Relaxed surfaces of ZrTe (P-6m2)

Miller indices refer to the conventional cell with roughly a = 3.8 Å, c = 3.9 Å. A slab's termination, or an adsorbate's site, needn't be the most stable one. Unless it was free, the lattice is the bulk crystal's, which may come from another functional.

A (0001) slab (4 Te and 4 Zr atoms), relaxed in RPBE with the first 2 atoms held:
8
Lattice="3.8239 0 0 0 6.6232 0 0 0 22.8216" pbc="T T F"
Te 0 2.208 11.411
Te 1.912 5.519 11.411
Te 1.912 5.444 7.498
Zr 0 6.575 9.43
Zr 1.912 3.366 9.493
Zr 0 0.055 13.329
Zr 1.912 3.263 13.391
Te 0 2.132 15.324

A (0001) slab with H added as an adsorbate (1 H, 8 Te and 8 Zr atoms), relaxed in RPBE with the first 10 atoms held:
17
Lattice="3.8239 6.6232 0 -3.8239 6.6232 0 0 0 22.8216" pbc="T T F"
Te -1.912 5.444 6.248
Te 1.912 5.444 6.248
Zr -1.912 3.366 8.243
Zr 1.912 3.366 8.243
Zr 0 6.575 8.18
Zr 0 13.198 8.18
Te 0 2.208 10.161
Te -1.912 5.519 10.161
Te 1.912 5.519 10.161
Te 0 8.831 10.161
Zr 0.277 6.704 12.14
Zr 3.547 6.704 12.14
Zr 1.912 9.808 12.125
Zr 1.912 3.379 12.165
H 1.912 5.626 13.047
Te 0.001 2.206 14.094
Te -0.001 8.829 14.094

A (0001) slab with H added as an adsorbate (1 H, 8 Te and 8 Zr atoms), relaxed in RPBE with the first 10 atoms held:
17
Lattice="3.8239 6.6232 0 -3.8239 6.6232 0 0 0 22.8216" pbc="T T F"
Te -1.912 5.444 6.248
Te 1.912 5.444 6.248
Zr -1.912 3.366 8.243
Zr 1.912 3.366 8.243
Zr 0 6.575 8.18
Zr 0 13.198 8.18
Te 0 2.208 10.161
Te -1.912 5.519 10.161
Te 1.912 5.519 10.161
Te 0 8.831 10.161
Zr 0 6.59 12.116
Zr 0 13.217 12.075
Zr -1.865 3.339 12.182
Zr 1.865 3.339 12.182
H 0 4.509 12.375
Te 0 8.775 14.011
Te 0 1.988 14.092

A (0001) slab with N added as an adsorbate (1 N, 8 Te and 8 Zr atoms), relaxed in RPBE with the first 10 atoms held:
17
Lattice="3.8239 6.6232 0 -3.8239 6.6232 0 0 0 22.8216" pbc="T T F"
Te -1.912 5.444 6.248
Te 1.912 5.444 6.248
Zr -1.912 3.366 8.243
Zr 1.912 3.366 8.243
Zr 0 6.575 8.18
Zr 0 13.198 8.18
Te 0 2.208 10.161
Te -1.912 5.519 10.161
Te 1.912 5.519 10.161
Te 0 8.831 10.161
Zr -1.912 9.771 12.128
Zr -3.479 6.59 12.332
Zr -0.344 6.59 12.331
Zr -1.911 3.622 12.408
N -1.911 5.555 13.189
Te 0.001 2.215 14.159
Te -0.002 8.84 14.158

A (0001) slab with N added as an adsorbate (1 N, 8 Te and 8 Zr atoms), relaxed in RPBE with the first 10 atoms held:
17
Lattice="3.8239 6.6232 0 -3.8239 6.6232 0 0 0 22.8216" pbc="T T F"
Te -1.912 5.444 6.248
Te 1.912 5.444 6.248
Zr -1.912 3.366 8.243
Zr 1.912 3.366 8.243
Zr 0 6.575 8.18
Zr 0 13.198 8.18
Te 0 2.208 10.161
Te -1.912 5.519 10.161
Te 1.912 5.519 10.161
Te 0 8.831 10.161
Zr -0.153 6.686 12.093
Zr -3.645 6.52 12.229
Zr -1.677 9.905 12.289
Zr 1.711 10.023 12.31
N -0.011 11.162 12.723
Te 0.026 2.292 14.071
Te 0.066 8.272 14.308

A (0001) slab (8 Te and 8 Zr atoms), relaxed in RPBE with the first 10 atoms held:
16
Lattice="3.8239 6.6232 0 -3.8239 6.6232 0 0 0 22.8216" pbc="T T F"
Te -1.912 5.444 6.248
Te 1.912 5.444 6.248
Zr -1.912 3.366 8.243
Zr 1.912 3.366 8.243
Zr 0 6.575 8.18
Zr 0 13.198 8.18
Te 0 2.208 10.161
Te -1.912 5.519 10.161
Te 1.912 5.519 10.161
Te 0 8.831 10.161
Zr -3.549 6.721 12.137
Zr -0.275 6.721 12.137
Zr -1.912 9.789 12.124
Zr -1.912 3.358 12.159
Te -0.016 2.199 14.105
Te 0.016 8.822 14.105

A (0001) slab with H added as an adsorbate (1 H, 8 Te and 8 Zr atoms), relaxed in RPBE with the first 10 atoms held:
17
Lattice="3.8239 6.6232 0 -3.8239 6.6232 0 0 0 22.8216" pbc="T T F"
Te -1.912 5.444 6.248
Te 1.912 5.444 6.248
Zr -1.912 3.366 8.243
Zr 1.912 3.366 8.243
Zr 0 6.575 8.18
Zr 0 13.198 8.18
Te 0 2.208 10.161
Te -1.912 5.519 10.161
Te 1.912 5.519 10.161
Te 0 8.831 10.161
Zr -3.61 6.643 12.109
Zr -0.195 6.628 12.134
Zr 1.867 3.247 12.166
Zr -1.864 3.395 12.197
H -0.014 4.527 12.38
Te 0.011 8.795 14.037
Te 0 2.028 14.129
